Relaxed structures: P4/nmm SnO(001) on I4/mmm Ba2ZnN2(001)

5 cells of SnO(001) on 4 of Ba2ZnN2(001), with [2-10] along [010]; the film is strained by −2.4% and −2.4% in the plane and +2.0% along its normal. The learned potential PET-MAD placed the film on the substrate, for up to three pairs of terminations. DFT then relaxed up to 6 Å on each side of the interface, with the rest of the substrate held and the rest of the film rigid, and the same atoms of each slab alone.

The interface (32 Ba, 32 N, 50 O, 50 Sn and 16 Zn atoms), relaxed in r2SCAN+rVV10:
180
Lattice="8.2916 0 0 0 8.2916 0 0 0 64" pbc="T T F"
Ba 0.011 4.144 7.292
Ba 4.156 4.144 7.292
Ba 0.011 8.29 7.292
Ba 4.156 8.29 7.292
N 2.083 2.071 7.679
N 6.229 2.071 7.679
N 2.083 6.216 7.679
N 6.229 6.216 7.679
Zn 2.076 2.073 9.485
Zn 6.222 2.073 9.485
Zn 2.076 6.219 9.485
Zn 6.222 6.219 9.485
N 2.069 2.079 11.302
N 6.215 2.079 11.302
N 2.069 6.224 11.302
N 6.215 6.224 11.302
Ba 4.143 4.145 11.443
Ba 8.289 4.145 11.443
Ba 4.143 8.291 11.443
Ba 8.289 8.291 11.443
Ba 2.073 2.073 13.877
Ba 6.219 2.073 13.877
Ba 2.073 6.219 13.877
Ba 6.219 6.219 13.877
N 0 0 14.058
N 4.146 0 14.058
N 0 4.146 14.058
N 4.146 4.146 14.058
Zn 0 0 15.883
Zn 4.146 0 15.883
Zn 0 4.146 15.883
Zn 4.146 4.146 15.883
N 0 0 17.707
N 4.146 0 17.707
N 0 4.146 17.707
N 4.146 4.146 17.707
Ba 2.073 2.073 17.889
Ba 6.219 2.073 17.889
Ba 2.073 6.219 17.889
Ba 6.219 6.219 17.889
Ba 0 0 20.334
Ba 4.146 0 20.334
Ba 0 4.146 20.334
Ba 4.146 4.146 20.334
N 2.073 2.073 20.515
N 6.219 2.073 20.515
N 2.073 6.219 20.515
N 6.219 6.219 20.515
Zn 2.073 2.073 22.34
Zn 6.219 2.073 22.34
Zn 2.073 6.219 22.34
Zn 6.219 6.219 22.34
N 2.073 2.073 24.164
N 6.219 2.073 24.164
N 2.073 6.219 24.164
N 6.219 6.219 24.164
Ba 0 0 24.346
Ba 4.146 0 24.346
Ba 0 4.146 24.346
Ba 4.146 4.146 24.346
Ba 2.057 2.087 26.842
Ba 6.204 2.071 26.837
Ba 2.059 6.239 26.834
Ba 6.203 6.22 26.846
N 4.23 0.04 26.922
N 0.087 4.119 26.918
N 4.233 4.185 26.913
N 0.088 8.262 26.911
Zn 8.217 0.226 28.706
Zn 4.048 3.962 28.707
Zn 8.214 4.37 28.713
Zn 4.067 8.114 28.723
N 7.865 0.738 30.398
N 3.674 3.496 30.408
N 7.844 4.88 30.405
N 3.729 7.664 30.436
Ba 6.351 2.804 31.03
Ba 2.221 1.405 31.107
Ba 2.212 5.562 31.058
Ba 6.387 6.971 31.096
Sn 3.553 1.384 34.727
Sn 6.865 3.035 34.738
Sn 1.897 4.692 34.74
Sn 5.216 6.344 34.732
Sn 0.237 7.997 34.718
O 1.891 0.548 35.872
O 7.694 1.371 35.864
O 5.202 2.207 35.878
O 2.719 3.042 35.883
O 0.233 3.861 35.863
O 6.043 4.687 35.884
O 3.564 5.525 35.875
O 1.071 6.345 35.888
O 6.874 7.173 35.885
O 4.384 8.014 35.856
Sn 6.04 0.544 37.091
Sn 1.06 2.2 37.091
Sn 4.381 3.865 37.103
Sn 7.701 5.521 37.102
Sn 2.728 7.186 37.093
Sn 3.553 1.378 39.527
Sn 6.87 3.036 39.527
Sn 1.895 4.694 39.527
Sn 5.211 6.353 39.527
Sn 0.236 8.011 39.527
O 1.894 0.548 40.706
O 7.698 1.378 40.708
O 5.211 2.206 40.706
O 2.724 3.036 40.708
O 0.236 3.864 40.706
O 6.04 4.694 40.708
O 3.552 5.523 40.706
O 1.065 6.353 40.708
O 6.869 7.181 40.706
O 4.382 8.011 40.708
Sn 6.042 0.548 41.888
Sn 1.067 2.206 41.888
Sn 4.383 3.864 41.888
Sn 7.7 5.523 41.888
Sn 2.725 7.181 41.888
Sn 3.553 1.378 44.392
Sn 6.87 3.036 44.392
Sn 1.895 4.694 44.392
Sn 5.211 6.353 44.392
Sn 0.236 8.011 44.392
O 1.894 0.548 45.572
O 7.698 1.378 45.573
O 5.211 2.206 45.572
O 2.724 3.036 45.573
O 0.236 3.864 45.572
O 6.04 4.694 45.573
O 3.552 5.523 45.572
O 1.065 6.353 45.573
O 6.869 7.181 45.572
O 4.382 8.011 45.573
Sn 6.042 0.548 46.753
Sn 1.067 2.206 46.753
Sn 4.383 3.864 46.753
Sn 7.7 5.523 46.753
Sn 2.725 7.181 46.753
Sn 3.553 1.378 49.257
Sn 6.87 3.036 49.257
Sn 1.895 4.694 49.257
Sn 5.211 6.353 49.257
Sn 0.236 8.011 49.257
O 1.894 0.548 50.437
O 7.698 1.378 50.438
O 5.211 2.206 50.437
O 2.724 3.036 50.438
O 0.236 3.864 50.437
O 6.04 4.694 50.438
O 3.552 5.523 50.437
O 1.065 6.353 50.438
O 6.869 7.181 50.437
O 4.382 8.011 50.438
Sn 6.042 0.548 51.618
Sn 1.067 2.206 51.618
Sn 4.383 3.864 51.618
Sn 7.7 5.523 51.618
Sn 2.725 7.181 51.618
Sn 3.553 1.384 54.225
Sn 6.869 3.042 54.225
Sn 1.894 4.701 54.225
Sn 5.211 6.359 54.225
Sn 0.236 8.017 54.225
O 1.893 0.556 55.4
O 7.698 1.384 55.406
O 5.21 2.214 55.4
O 2.723 3.042 55.406
O 0.235 3.872 55.4
O 6.04 4.701 55.406
O 3.552 5.531 55.4
O 1.065 6.359 55.406
O 6.868 7.189 55.4
O 4.381 8.017 55.406
Sn 6.04 0.555 56.596
Sn 1.065 2.213 56.596
Sn 4.382 3.872 56.596
Sn 7.699 5.53 56.596
Sn 2.724 7.188 56.596

The strained slab of P4/nmm SnO(001) alone (50 O and 50 Sn atoms), relaxed in r2SCAN+rVV10:
100
Lattice="8.2916 0 0 0 8.2916 0 0 0 35.84" pbc="T T F"
Sn 3.55 1.402 6.931
Sn 6.867 3.06 6.931
Sn 1.891 4.718 6.931
Sn 5.208 6.376 6.931
Sn 0.233 8.035 6.932
O 1.891 0.573 8.117
O 7.695 1.402 8.117
O 5.208 2.23 8.117
O 2.72 3.06 8.117
O 0.233 3.889 8.117
O 6.037 4.718 8.117
O 3.55 5.547 8.117
O 1.062 6.376 8.117
O 6.867 7.205 8.117
O 4.379 8.035 8.117
Sn 6.037 0.572 9.299
Sn 1.062 2.23 9.299
Sn 4.379 3.888 9.299
Sn 7.695 5.547 9.299
Sn 2.72 7.205 9.298
Sn 3.551 1.396 11.875
Sn 6.868 3.055 11.875
Sn 1.893 4.713 11.875
Sn 5.209 6.371 11.875
Sn 0.234 8.03 11.875
O 1.892 0.567 13.055
O 7.697 1.397 13.056
O 5.209 2.225 13.055
O 2.722 3.055 13.056
O 0.234 3.883 13.055
O 6.038 4.713 13.056
O 3.55 5.541 13.055
O 1.063 6.371 13.056
O 6.867 7.2 13.055
O 4.38 8.03 13.056
Sn 6.04 0.567 14.236
Sn 1.065 2.225 14.236
Sn 4.381 3.883 14.236
Sn 7.698 5.541 14.236
Sn 2.723 7.2 14.236
Sn 3.551 1.396 16.74
Sn 6.868 3.055 16.74
Sn 1.893 4.713 16.74
Sn 5.209 6.371 16.74
Sn 0.234 8.03 16.74
O 1.892 0.567 17.92
O 7.697 1.397 17.921
O 5.209 2.225 17.92
O 2.722 3.055 17.921
O 0.234 3.883 17.92
O 6.038 4.713 17.921
O 3.55 5.541 17.92
O 1.063 6.371 17.921
O 6.867 7.2 17.92
O 4.38 8.03 17.921
Sn 6.04 0.567 19.102
Sn 1.065 2.225 19.102
Sn 4.381 3.883 19.102
Sn 7.698 5.541 19.102
Sn 2.723 7.2 19.102
Sn 3.551 1.396 21.605
Sn 6.868 3.055 21.605
Sn 1.893 4.713 21.605
Sn 5.209 6.371 21.605
Sn 0.234 8.03 21.605
O 1.892 0.567 22.785
O 7.697 1.397 22.786
O 5.209 2.225 22.785
O 2.722 3.055 22.786
O 0.234 3.883 22.785
O 6.038 4.713 22.786
O 3.55 5.541 22.785
O 1.063 6.371 22.786
O 6.867 7.2 22.785
O 4.38 8.03 22.786
Sn 6.04 0.567 23.967
Sn 1.065 2.225 23.967
Sn 4.381 3.883 23.967
Sn 7.698 5.541 23.967
Sn 2.723 7.2 23.967
Sn 3.551 1.403 26.573
Sn 6.867 3.061 26.573
Sn 1.893 4.719 26.573
Sn 5.209 6.378 26.573
Sn 0.234 8.036 26.573
O 1.891 0.574 27.748
O 5.208 2.233 27.748
O 0.233 3.891 27.748
O 3.55 5.549 27.748
O 6.867 7.208 27.748
O 7.696 1.403 27.755
O 2.721 3.061 27.755
O 6.038 4.719 27.755
O 1.063 6.378 27.755
O 4.379 8.036 27.755
Sn 6.038 0.574 28.944
Sn 1.063 2.232 28.944
Sn 4.38 3.89 28.944
Sn 7.697 5.548 28.944
Sn 2.722 7.207 28.944
